Relaxed structures: amorphous Al0.9Y0.1O1.09N0.27 on 4H-SiC

The learned potential PET-MAD made the insulator by melting and quenching. DFT then relaxed each cell, the stacks only partly.

A periodic stack with two interfaces, and hydrogen caps where the channel is cut (Al45C120H24N16O63Si120Y5), relaxed in r2SCAN:
393
Lattice="9.2284 5.328 0 -9.2284 5.328 0 0 0 44.9002" pbc="T T T"
Si -6.138 5.327 -0.002
Si 4.598 7.932 0.039
Si -1.571 7.967 0.026
Si 3.059 5.318 0.102
Si -4.613 7.958 0.111
C -1.522 9.776 0.543
C 0.006 1.772 0.61
C -4.601 4.397 0.616
C -1.52 4.419 0.593
C -7.699 4.456 0.623
C -3.069 7.054 0.647
C -0.019 7.087 0.585
C 3.026 7.115 0.593
C 6.151 7.067 0.625
C 1.537 4.439 0.652
C 4.608 4.429 0.661
C -6.149 7.096 0.668
Si 0.001 1.773 2.497
Si 3.072 1.774 2.526
Si -7.694 4.448 2.506
Si -4.608 4.433 2.503
Si -1.535 4.438 2.492
Si 1.534 4.437 2.524
Si 4.612 4.437 2.54
Si 7.697 4.45 2.488
Si -3.072 7.084 2.522
Si -0.004 7.098 2.5
Si 3.063 7.114 2.514
Si 6.157 7.097 2.513
C -1.538 0.888 3.142
C 1.538 0.888 3.142
C -6.152 3.552 3.142
C -3.076 3.552 3.142
C 0 3.552 3.142
C 3.076 3.552 3.142
C 6.152 3.552 3.142
C -4.614 6.216 3.142
C -1.538 6.216 3.142
C 1.538 6.216 3.142
C 4.614 6.216 3.142
C 0 8.88 3.142
Si -1.538 0.888 5.036
Si 1.538 0.888 5.036
Si -6.152 3.552 5.036
Si -3.076 3.552 5.036
Si 0 3.552 5.036
Si 3.076 3.552 5.036
Si 6.152 3.552 5.036
Si -4.614 6.216 5.036
Si -1.538 6.216 5.036
Si 1.538 6.216 5.036
Si 4.614 6.216 5.036
Si 0 8.88 5.036
C -3.076 1.776 5.666
C 0 1.776 5.666
C 3.076 1.776 5.666
C -7.69 4.44 5.666
C -4.614 4.44 5.666
C -1.538 4.44 5.666
C 1.538 4.44 5.666
C 4.614 4.44 5.666
C 7.69 4.44 5.666
C -3.076 7.104 5.666
C 0 7.104 5.666
C 3.076 7.104 5.666
Si -3.076 1.776 7.554
Si 0 1.776 7.554
Si 3.076 1.776 7.554
Si -7.69 4.44 7.554
Si -4.614 4.44 7.554
Si -1.538 4.44 7.554
Si 1.538 4.44 7.554
Si 4.614 4.44 7.554
Si 7.69 4.44 7.554
Si -3.076 7.104 7.554
Si 0 7.104 7.554
Si 3.076 7.104 7.554
C 0 0 8.178
C -4.614 2.664 8.178
C -1.538 2.664 8.178
C 1.538 2.664 8.178
C 4.614 2.664 8.178
C -6.152 5.328 8.178
C -3.076 5.328 8.178
C 0 5.328 8.178
C 3.076 5.328 8.178
C 6.152 5.328 8.178
C -1.538 7.992 8.178
C 1.538 7.992 8.178
Si 0 0 10.071
Si -4.614 2.664 10.071
Si -1.538 2.664 10.071
Si 1.538 2.664 10.071
Si 4.614 2.664 10.071
Si -6.152 5.328 10.071
Si -3.076 5.328 10.071
Si 0 5.328 10.071
Si 3.076 5.328 10.071
Si 6.152 5.328 10.071
Si -1.538 7.992 10.071
Si 1.538 7.992 10.071
C -3.076 1.776 10.702
C 0 1.776 10.702
C 3.076 1.776 10.702
C -7.69 4.44 10.702
C -4.614 4.44 10.702
C -1.538 4.44 10.702
C 1.538 4.44 10.702
C 4.614 4.44 10.702
C 7.69 4.44 10.702
C -3.076 7.104 10.702
C 0 7.104 10.702
C 3.076 7.104 10.702
H -3.076 1.776 11.772
H 0 1.776 11.772
H 3.076 1.776 11.772
H -7.69 4.44 11.772
H -4.614 4.44 11.772
H -1.538 4.44 11.772
H 1.538 4.44 11.772
H 4.614 4.44 11.772
H 7.69 4.44 11.772
H -3.076 7.104 11.772
H 0 7.104 11.772
H 3.076 7.104 11.772
H -3.076 1.776 15.632
H 0 1.776 15.632
H 3.076 1.776 15.632
H -7.69 4.44 15.632
H -4.614 4.44 15.632
H -1.538 4.44 15.632
H 1.538 4.44 15.632
H 4.614 4.44 15.632
H 7.69 4.44 15.632
H -3.076 7.104 15.632
H 0 7.104 15.632
H 3.076 7.104 15.632
C -3.076 1.776 16.702
C 0 1.776 16.702
C 3.076 1.776 16.702
C -7.69 4.44 16.702
C -4.614 4.44 16.702
C -1.538 4.44 16.702
C 1.538 4.44 16.702
C 4.614 4.44 16.702
C 7.69 4.44 16.702
C -3.076 7.104 16.702
C 0 7.104 16.702
C 3.076 7.104 16.702
Si 0 0 17.333
Si -4.614 2.664 17.333
Si -1.538 2.664 17.333
Si 1.538 2.664 17.333
Si 4.614 2.664 17.333
Si -6.152 5.328 17.333
Si -3.076 5.328 17.333
Si 0 5.328 17.333
Si 3.076 5.328 17.333
Si 6.152 5.328 17.333
Si -1.538 7.992 17.333
Si 1.538 7.992 17.333
C 0 0 19.227
C -4.614 2.664 19.227
C -1.538 2.664 19.227
C 1.538 2.664 19.227
C 4.614 2.664 19.227
C -6.152 5.328 19.227
C -3.076 5.328 19.227
C 0 5.328 19.227
C 3.076 5.328 19.227
C 6.152 5.328 19.227
C -1.538 7.992 19.227
C 1.538 7.992 19.227
Si -3.076 1.776 19.85
Si 0 1.776 19.85
Si 3.076 1.776 19.85
Si -7.69 4.44 19.85
Si -4.614 4.44 19.85
Si -1.538 4.44 19.85
Si 1.538 4.44 19.85
Si 4.614 4.44 19.85
Si 7.69 4.44 19.85
Si -3.076 7.104 19.85
Si 0 7.104 19.85
Si 3.076 7.104 19.85
C -3.076 1.776 21.738
C 0 1.776 21.738
C 3.076 1.776 21.738
C -7.69 4.44 21.738
C -4.614 4.44 21.738
C -1.538 4.44 21.738
C 1.538 4.44 21.738
C 4.614 4.44 21.738
C 7.69 4.44 21.738
C -3.076 7.104 21.738
C 0 7.104 21.738
C 3.076 7.104 21.738
Si -1.538 0.888 22.368
Si 1.538 0.888 22.368
Si -6.152 3.552 22.368
Si -3.076 3.552 22.368
Si 0 3.552 22.368
Si 3.076 3.552 22.368
Si 6.152 3.552 22.368
Si -4.614 6.216 22.368
Si -1.538 6.216 22.368
Si 1.538 6.216 22.368
Si 4.614 6.216 22.368
Si 0 8.88 22.368
C -1.538 0.888 24.262
C 1.538 0.888 24.262
C -6.152 3.552 24.262
C -3.076 3.552 24.262
C 0 3.552 24.262
C 3.076 3.552 24.262
C 6.152 3.552 24.262
C -4.614 6.216 24.262
C -1.538 6.216 24.262
C 1.538 6.216 24.262
C 4.614 6.216 24.262
C 0 8.88 24.262
Si -0.005 1.781 24.89
Si 3.074 1.778 24.893
Si -4.627 4.435 24.894
Si -1.533 4.438 24.88
Si 1.544 4.442 24.892
Si 4.62 4.445 24.914
Si -7.696 4.452 24.879
Si -3.074 7.105 24.883
Si -0.001 7.105 24.874
Si 3.083 7.109 24.891
Si 6.143 7.105 24.908
Si -1.542 9.762 24.923
C 0.004 7.112 26.75
C -3.089 1.789 26.801
C -0.022 1.802 26.776
C 3.067 1.791 26.778
C -4.648 4.44 26.788
C -7.716 4.482 26.757
C -1.529 4.453 26.771
C 1.557 4.455 26.782
C 4.633 4.45 26.817
C -3.073 7.099 26.771
C 3.082 7.13 26.759
C -1.547 9.749 26.891
Si -3.102 5.312 27.32
Si 1.553 8.031 27.323
Si -0.015 0.037 27.417
Si -1.562 2.693 27.387
Si 1.532 2.694 27.401
Si 0.031 5.336 27.368
Si -6.183 5.351 27.393
Si 3.091 5.365 27.421
Si -1.536 7.933 27.423
Si -4.615 7.987 27.409
Si 6.149 5.359 27.49
Si 4.594 8 27.501
O 1.494 8.11 28.943
O 1.493 2.65 29.03
O -3.101 5.203 28.953
O 0.109 5.476 29.013
O 3.194 5.474 29.018
O -4.508 7.844 29
O -0.057 0.266 29.086
O -1.653 2.715 29.078
O -6.361 5.322 29.06
O -1.418 7.598 29.135
N -4.614 2.695 29.247
O 6.218 5.567 29.165
Al 0.318 7.153 29.743
Al 1.481 1.135 29.956
Al -1.482 1.16 30.041
Al 4.457 6.12 30.082
Al -2.375 6.34 30.075
Al -3.019 3.505 30.19
Al -5.719 3.96 30.2
Al 4.309 2.627 30.668
O 0.035 1.615 31.103
O 2.831 1.644 31.134
O 4.327 4.322 31.09
Y 0.435 4.565 31.123
O -1.84 4.884 31.062
O -2.74 1.773 31.25
O -4.236 4.312 31.247
O -3.467 7.022 31.29
N 0.586 6.694 31.426
N -6.944 4.075 31.546
O 3.559 6.695 31.616
Al 2.011 7.646 32.066
Al -3.511 5.556 32.336
Al -6.637 5.661 32.376
Al 3.742 5.14 32.555
Al 0.035 1.704 32.884
O 2.129 4.482 32.935
Al 6.209 6.62 33.05
O -0.321 3.482 33.302
O -5.058 5.786 33.254
O -1.369 0.883 33.529
N 1.403 0.815 33.682
N 5.117 5.309 33.699
O -2.367 5.529 33.781
O 2.262 7.744 33.845
O -3.248 2.927 33.85
Y -5.278 3.747 34.345
Al -1.829 3.879 34.253
Al 0.983 4.421 34.281
O -1.959 8.517 34.457
O 0.227 6.015 34.663
Y -0.174 10.065 34.728
Al -1.532 6.8 34.804
Y 3.113 1.916 34.977
Al 5.784 4.154 34.963
Al 1.645 7.146 35.377
N 1.502 3.412 35.71
O -5.408 5.386 35.814
O -1.206 3.779 35.905
O 0.332 8.203 35.95
N 4.692 3.095 36.093
O 3.027 8.388 36.31
O 6.182 5.195 36.44
O 2.529 6.009 36.467
N -0.271 0.717 36.58
Al 0.098 2.535 36.564
N -2.1 6.515 36.626
Al 1.626 4.594 37.201
Al -0.515 7.33 37.243
Al -5.718 4.581 37.335
Al -3.741 7.199 37.328
Al -1.379 4.895 37.366
Al 7.236 6.227 37.371
Al 4.85 4.435 37.471
O 0.206 5.715 37.58
Al 3.422 7.22 37.648
O -2.343 2.511 37.749
O 0.501 3.228 38.149
Al 0.167 10.282 38.07
O -4.898 6.094 38.244
O -7.292 5.103 38.301
O 4.436 5.93 38.394
N -4.902 3.377 38.525
O 2.717 4.228 38.618
N -0.396 8.53 38.561
N -3.591 8.567 38.689
O 7.8 5.476 38.884
Al -3.11 3.414 38.967
O -2.003 4.787 39.039
O 2.191 7.111 39.093
Al -1.972 9.179 39.378
Al -6.153 5.815 39.485
Al 1.389 3.293 39.713
Al 3.11 5.626 39.762
Al 0.734 7.809 39.788
O 2.756 2.111 40.069
Al 4.442 2.889 40.063
Al -5.235 3.104 40.301
O -3.422 3.301 40.798
O -6.014 4.62 40.804
O 1.799 4.778 40.809
O 0.011 2.912 40.865
O -0.263 6.861 40.932
O 3.809 6.805 40.991
O 0.803 9.169 40.986
O -3.951 7.091 41.147
O -1.914 9.063 41.131
O 4.562 4.33 41.179
Y -1.215 4.953 41.208
Al -0.461 8.313 42.002
Al -3.294 8.728 42.232
Al -7.368 4.506 42.279
Al 4.462 5.844 42.317
Al 0.006 2.035 42.439
Al 1.652 4.453 42.539
Al -4.59 6.166 42.52
Al -3.185 3.288 42.567
O 0.234 0.215 43.106
N -1.6 2.598 43.131
N -3.124 5.099 43.066
N 1.498 2.784 43.189
O 5.88 5.109 43.221
O 0.17 5.278 43.195
N -6.088 5.364 43.22
O 1.218 8.305 43.228
O 3.045 5.321 43.314
O 4.706 7.649 43.266
O -1.699 8.007 43.272
O -4.469 7.855 43.373
Si 0.045 0.045 44.813
Si -1.533 2.638 44.849
Si -3.054 5.261 44.819
Si 1.563 2.661 44.867
Si 0.01 5.301 44.858
Si 6.129 5.296 44.888
Si 1.467 8.042 44.863

A periodic stack with two interfaces, and hydrogen caps where the channel is cut (Al45C120H24N16O63Si120Y5), relaxed in r2SCAN:
393
Lattice="9.2284 5.328 0 -9.2284 5.328 0 0 0 45.0352" pbc="T T T"
Si -4.591 2.656 0.04
Si 1.452 2.661 0.043
Si -6.144 5.316 0.047
Si -3.11 5.358 0.007
Si 6.147 5.365 0.033
Si -1.582 7.98 0.023
Si -1.555 2.698 0.133
C -0.036 1.736 0.624
C 3.054 1.798 0.564
C -7.7 4.449 0.605
C 1.491 4.448 0.614
C 7.674 4.442 0.596
C 4.595 4.47 0.577
C -0.001 7.129 0.582
C 3.077 7.073 0.583
C -3.077 1.78 0.672
C -4.609 4.433 0.664
C -1.565 4.48 0.654
C -3.118 7.113 0.655
Si -0.004 1.76 2.514
Si 3.076 1.782 2.494
Si -7.697 4.443 2.499
Si -4.61 4.438 2.531
Si 1.529 4.447 2.504
Si 4.609 4.445 2.492
Si 7.69 4.442 2.499
Si -1.543 4.454 2.53
Si -3.089 7.106 2.519
Si 0.002 7.109 2.497
Si 3.076 7.092 2.493
Si 6.149 7.101 2.546
C -1.538 0.888 3.142
C 1.538 0.888 3.142
C -6.152 3.552 3.142
C -3.076 3.552 3.142
C 0 3.552 3.142
C 3.076 3.552 3.142
C 6.152 3.552 3.142
C -4.614 6.216 3.142
C -1.538 6.216 3.142
C 1.538 6.216 3.142
C 4.614 6.216 3.142
C 0 8.88 3.142
Si -1.538 0.888 5.036
Si 1.538 0.888 5.036
Si -6.152 3.552 5.036
Si -3.076 3.552 5.036
Si 0 3.552 5.036
Si 3.076 3.552 5.036
Si 6.152 3.552 5.036
Si -4.614 6.216 5.036
Si -1.538 6.216 5.036
Si 1.538 6.216 5.036
Si 4.614 6.216 5.036
Si 0 8.88 5.036
C -3.076 1.776 5.666
C 0 1.776 5.666
C 3.076 1.776 5.666
C -7.69 4.44 5.666
C -4.614 4.44 5.666
C -1.538 4.44 5.666
C 1.538 4.44 5.666
C 4.614 4.44 5.666
C 7.69 4.44 5.666
C -3.076 7.104 5.666
C 0 7.104 5.666
C 3.076 7.104 5.666
Si -3.076 1.776 7.554
Si 0 1.776 7.554
Si 3.076 1.776 7.554
Si -7.69 4.44 7.554
Si -4.614 4.44 7.554
Si -1.538 4.44 7.554
Si 1.538 4.44 7.554
Si 4.614 4.44 7.554
Si 7.69 4.44 7.554
Si -3.076 7.104 7.554
Si 0 7.104 7.554
Si 3.076 7.104 7.554
C 0 0 8.178
C -4.614 2.664 8.178
C -1.538 2.664 8.178
C 1.538 2.664 8.178
C 4.614 2.664 8.178
C -6.152 5.328 8.178
C -3.076 5.328 8.178
C 0 5.328 8.178
C 3.076 5.328 8.178
C 6.152 5.328 8.178
C -1.538 7.992 8.178
C 1.538 7.992 8.178
Si 0 0 10.071
Si -4.614 2.664 10.071
Si -1.538 2.664 10.071
Si 1.538 2.664 10.071
Si 4.614 2.664 10.071
Si -6.152 5.328 10.071
Si -3.076 5.328 10.071
Si 0 5.328 10.071
Si 3.076 5.328 10.071
Si 6.152 5.328 10.071
Si -1.538 7.992 10.071
Si 1.538 7.992 10.071
C -3.076 1.776 10.702
C 0 1.776 10.702
C 3.076 1.776 10.702
C -7.69 4.44 10.702
C -4.614 4.44 10.702
C -1.538 4.44 10.702
C 1.538 4.44 10.702
C 4.614 4.44 10.702
C 7.69 4.44 10.702
C -3.076 7.104 10.702
C 0 7.104 10.702
C 3.076 7.104 10.702
H -3.076 1.776 11.772
H 0 1.776 11.772
H 3.076 1.776 11.772
H -7.69 4.44 11.772
H -4.614 4.44 11.772
H -1.538 4.44 11.772
H 1.538 4.44 11.772
H 4.614 4.44 11.772
H 7.69 4.44 11.772
H -3.076 7.104 11.772
H 0 7.104 11.772
H 3.076 7.104 11.772
H -3.076 1.776 15.632
H 0 1.776 15.632
H 3.076 1.776 15.632
H -7.69 4.44 15.632
H -4.614 4.44 15.632
H -1.538 4.44 15.632
H 1.538 4.44 15.632
H 4.614 4.44 15.632
H 7.69 4.44 15.632
H -3.076 7.104 15.632
H 0 7.104 15.632
H 3.076 7.104 15.632
C -3.076 1.776 16.702
C 0 1.776 16.702
C 3.076 1.776 16.702
C -7.69 4.44 16.702
C -4.614 4.44 16.702
C -1.538 4.44 16.702
C 1.538 4.44 16.702
C 4.614 4.44 16.702
C 7.69 4.44 16.702
C -3.076 7.104 16.702
C 0 7.104 16.702
C 3.076 7.104 16.702
Si 0 0 17.333
Si -4.614 2.664 17.333
Si -1.538 2.664 17.333
Si 1.538 2.664 17.333
Si 4.614 2.664 17.333
Si -6.152 5.328 17.333
Si -3.076 5.328 17.333
Si 0 5.328 17.333
Si 3.076 5.328 17.333
Si 6.152 5.328 17.333
Si -1.538 7.992 17.333
Si 1.538 7.992 17.333
C 0 0 19.227
C -4.614 2.664 19.227
C -1.538 2.664 19.227
C 1.538 2.664 19.227
C 4.614 2.664 19.227
C -6.152 5.328 19.227
C -3.076 5.328 19.227
C 0 5.328 19.227
C 3.076 5.328 19.227
C 6.152 5.328 19.227
C -1.538 7.992 19.227
C 1.538 7.992 19.227
Si -3.076 1.776 19.85
Si 0 1.776 19.85
Si 3.076 1.776 19.85
Si -7.69 4.44 19.85
Si -4.614 4.44 19.85
Si -1.538 4.44 19.85
Si 1.538 4.44 19.85
Si 4.614 4.44 19.85
Si 7.69 4.44 19.85
Si -3.076 7.104 19.85
Si 0 7.104 19.85
Si 3.076 7.104 19.85
C -3.076 1.776 21.738
C 0 1.776 21.738
C 3.076 1.776 21.738
C -7.69 4.44 21.738
C -4.614 4.44 21.738
C -1.538 4.44 21.738
C 1.538 4.44 21.738
C 4.614 4.44 21.738
C 7.69 4.44 21.738
C -3.076 7.104 21.738
C 0 7.104 21.738
C 3.076 7.104 21.738
Si -1.538 0.888 22.369
Si 1.538 0.888 22.369
Si -6.152 3.552 22.369
Si -3.076 3.552 22.369
Si 0 3.552 22.369
Si 3.076 3.552 22.369
Si 6.152 3.552 22.369
Si -4.614 6.216 22.369
Si -1.538 6.216 22.369
Si 1.538 6.216 22.369
Si 4.614 6.216 22.369
Si 0 8.88 22.369
C -1.538 0.888 24.262
C 1.538 0.888 24.262
C -6.152 3.552 24.262
C -3.076 3.552 24.262
C 0 3.552 24.262
C 3.076 3.552 24.262
C 6.152 3.552 24.262
C -4.614 6.216 24.262
C -1.538 6.216 24.262
C 1.538 6.216 24.262
C 4.614 6.216 24.262
C 0 8.88 24.262
Si -3.085 1.782 24.917
Si -0.001 1.777 24.871
Si -7.684 4.436 24.875
Si -4.611 4.432 24.93
Si -1.544 4.441 24.892
Si 1.541 4.441 24.909
Si 4.624 4.439 24.899
Si -6.151 7.102 24.903
Si -3.075 7.1 24.886
Si 0.007 7.101 24.876
Si 3.073 7.102 24.91
Si -1.536 9.765 24.876
C -7.667 4.429 26.749
C 0.023 7.091 26.744
C -1.509 9.758 26.743
C -3.084 1.794 26.823
C 0 1.776 26.751
C -1.542 4.447 26.783
C 1.549 4.438 26.829
C 4.656 4.435 26.782
C -6.145 7.1 26.806
C -3.057 7.09 26.769
C 3.059 7.093 26.812
C -4.605 4.418 26.865
Si -9.196 5.311 27.306
Si -1.499 7.98 27.346
Si -1.53 2.688 27.376
Si 1.523 2.657 27.382
Si -3.069 5.33 27.445
Si -0.009 5.334 27.413
Si 3.126 5.313 27.43
Si 6.207 5.335 27.443
Si -4.572 7.989 27.402
Si 1.516 8 27.392
Si -6.159 5.299 27.466
Si 4.57 7.953 27.533
O 0.055 0.044 28.973
O -1.381 2.664 29.04
O 3.358 5.3 29.043
O -0.16 5.389 29.03
O -1.43 7.838 28.974
O 1.577 2.549 29.068
O -2.997 5.414 29.139
N 6.381 5.36 29.134
O 1.331 8.153 29.054
N -6.296 5.329 29.187
N -4.508 7.926 29.155
O 4.326 7.886 29.178
Al -1.385 0.944 29.67
Al -6.082 7.093 29.664
Al 5.185 4.289 30.007
Al -2.736 7.123 29.986
Al 1.333 9.767 30.082
Al 0.122 7.217 30.238
Al -1.322 4.607 30.296
Al 3.405 6.56 30.366
Al 0.879 2.489 30.773
Y -4.811 4.272 30.798
O 1.638 6.343 30.933
O -0.439 1.305 31.141
N -1.373 6.334 31.101
O -3.065 8.502 31.099
O 4.471 5.332 31.247
O 2.559 2.121 31.3
O -2.626 3.779 31.291
O 0.194 3.981 31.277
N 0.051 8.944 31.304
O -6.893 4.71 31.614
O 3.678 7.755 31.669
Al 1.324 5.098 32.126
Al -1.616 8.846 32.057
O -4.54 6.27 32.705
Al -1.052 0.838 32.764
Al 3.571 2.391 32.83
O 2.685 4.179 32.772
Al 1.108 9.595 32.797
Al 4.907 5.136 32.937
Al -1.242 6.219 32.887
Al -2.517 3.477 33.015
N 6.795 5.008 33.038
Al 3.423 7.898 33.377
O -1.375 2.319 33.553
O 0.255 0.194 33.726
N 0.553 5.736 33.697
N -1.34 7.89 33.684
N -4.25 3.535 33.848
O 4.83 3.559 33.867
N -2.043 4.99 33.95
Al -3.828 5.364 34.054
O 4.153 6.336 34.099
N 1.789 8.497 34.225
O 2.717 2.07 34.327
Al -2.658 8.972 34.397
Al 0.266 7.389 34.569
Y 2.39 4.245 34.917
Al -0.552 4.885 35.023
Al 5.146 7.54 35.208
Y -0.638 1.498 35.579
O -3.857 6.347 35.598
O 0.352 3.517 35.66
Al -5.567 6.871 35.689
O -2.687 1.586 35.937
Al 2.316 9.194 35.947
N -0.549 6.405 36.183
O 3.803 8.164 36.175
O -2.505 8.703 36.161
O -6.486 5.535 36.324
Al -2.346 6.896 36.586
O 3.294 2.966 36.683
O 2.493 5.714 37.047
O 0.216 0.369 37.326
N 1.458 8.318 37.474
Al 0.712 6.555 37.556
Al 3.134 7.378 37.579
Al 3.395 4.319 37.894
Al -2.803 9.02 37.905
Y 1.87 1.577 38.041
O 5.023 4.552 38.294
N -2.785 7.148 38.425
Al 0.415 9.65 38.466
O -1.217 9.076 38.776
O 2.214 3.562 38.918
O 4.146 7.351 38.866
O -0.579 3.171 39.1
O -5.625 6.079 39.112
O 0.727 5.887 39.177
O -3.443 4.259 39.361
Al -3.846 5.977 39.372
Al 0.736 4.186 39.593
Al -2.052 3.368 40.027
N -8.255 5.09 40.141
Al -1.776 7.885 40.078
Al -4.744 2.997 40.206
Al -6.566 5.628 40.565
O -3.263 2.32 40.939
O -3.28 6.633 41.08
O -0.696 6.982 41.159
O 3.103 7.638 41.248
O -1.952 9.413 41.222
O -5.255 4.59 41.269
O 1.258 4.023 41.35
O -1.4 4.312 41.402
Al 8.857 5.26 41.486
O -0.932 1.624 41.593
O -6.191 7.052 41.564
Y 1.391 6.42 41.703
Al -1.738 5.913 42.191
Al -0.221 3.232 42.317
Al 2.715 3.293 42.433
Al -4.659 6.31 42.372
Al -2.655 1.764 42.461
Al -5.908 3.45 42.6
Al 6.294 3.691 42.644
N 4.633 2.809 43.202
O 2.847 5.042 43.277
O -0.011 10.458 43.278
O -4.46 2.65 43.427
O 1.27 2.726 43.43
O -0.218 5.382 43.359
O -3.161 5.511 43.372
O 6.215 5.45 43.35
O -1.781 7.929 43.44
O 1.796 8.046 43.384
O -1.629 2.789 43.541
O -5.924 5.163 43.462
Si 3.022 5.285 44.922
Si -0.012 10.609 44.893
Si 4.609 2.707 44.959
Si -0.05 5.355 45.012
Si 1.562 8.01 45.015
